Relaxed surfaces of Be2Ge3O8 (Pmn21)

Miller indices refer to the conventional cell with roughly a = 2.8 Å, b = 35.5 Å, c = 4.4 Å. A slab's termination, or an adsorbate's site, needn't be the most stable one. Unless it was free, the lattice is the bulk crystal's, which may come from another functional.

A (010) slab (8 Be, 12 Ge and 32 O atoms), relaxed in r2SCAN with the first 39 atoms held:
52
Lattice="2.8447 0 0 0 4.4217 0 0 0 49.072" pbc="T T F"
O 0 1.33 11.435
Ge 1.422 2.177 12.306
O 0 3.025 13.171
O 1.422 0.817 13.654
Ge 0 4.385 14.517
O 1.422 3.531 15.378
O 0 1.32 15.869
Ge 1.422 2.175 16.729
O 0 3.031 17.588
O 1.422 0.82 18.081
Ge 0 4.386 18.941
O 1.422 3.53 19.801
O 0 1.32 20.292
Ge 1.422 2.174 21.153
O 0 3.028 22.016
O 1.422 0.815 22.499
Ge 0 4.388 23.364
O 1.422 3.54 24.234
O 0 1.336 24.696
Ge 1.422 2.171 25.572
O 0 3.002 26.462
O 1.422 0.765 26.865
Ge 0 4.399 27.773
O 1.422 3.603 28.72
O 0 1.474 28.952
Ge 1.422 2.122 29.957
O 1.422 0.629 30.955
O 0 2.84 31.12
Be 0 0.068 31.429
Be 0 2.157 32.844
O 0 0.512 33.019
O 1.422 2.719 33.537
Be 1.422 4.399 33.678
Be 1.422 2.177 35.126
O 1.422 0.508 35.239
O 0 2.718 35.835
Be 0 4.388 35.948
Be 0 2.188 37.396
O 0 0.508 37.537
O 0 1.575 6.908
Ge 1.422 2.097 7.885
O 0 3.17 8.667
O 1.422 0.881 9.263
Ge 0 4.386 10.086
O 1.422 3.537 10.948
O 1.422 2.724 38.136
Be 1.422 4.381 38.228
Be 1.422 2.195 39.715
O 1.422 0.542 39.768
O 0 2.668 40.414
Ge 0 4.333 41.097
O 1.422 0.049 42.164

A (010) slab (8 Be, 12 Ge and 32 O atoms), relaxed in r2SCAN:
52
Lattice="2.8447 0 0 0 4.4217 0 0 0 48.8119" pbc="T T F"
O 1.422 0.582 6.846
Ge 0 0.058 7.823
O 1.422 3.405 8.601
O 0 1.272 9.204
Ge 1.422 2.191 10.024
O 0 3.045 10.88
O 1.422 0.833 11.381
Ge 0 4.402 12.238
O 1.422 3.549 13.105
O 0 1.347 13.574
Ge 1.422 2.184 14.446
O 0 3.017 15.335
O 1.422 0.779 15.74
Ge 0 4.413 16.646
O 1.422 3.616 17.593
O 0 1.488 17.825
Ge 1.422 2.136 18.829
O 1.422 0.643 19.826
O 0 2.854 19.992
Be 0 0.083 20.3
Be 0 2.173 21.714
O 0 0.528 21.889
O 1.422 2.735 22.406
Be 1.422 4.414 22.548
Be 1.422 2.192 23.995
O 1.422 0.523 24.108
O 0 2.734 24.704
Be 0 4.403 24.817
Be 0 2.203 26.264
O 0 0.524 26.406
O 1.422 2.739 26.923
Be 1.422 4.384 27.098
Be 1.422 2.293 28.512
O 1.422 0.643 28.82
O 0 2.854 28.986
Ge 0 4.347 29.983
O 1.422 3.699 30.987
O 0 1.405 31.219
Ge 1.422 2.202 32.166
O 0 2.99 33.072
O 1.422 0.806 33.477
Ge 0 4.395 34.366
O 1.422 3.558 35.238
O 0 1.338 35.707
Ge 1.422 2.191 36.574
O 0 3.044 37.431
O 1.422 0.834 37.932
Ge 0 4.402 38.788
O 1.422 3.482 39.608
O 0 1.194 40.211
Ge 1.422 2.268 40.989
O 0 2.793 41.966
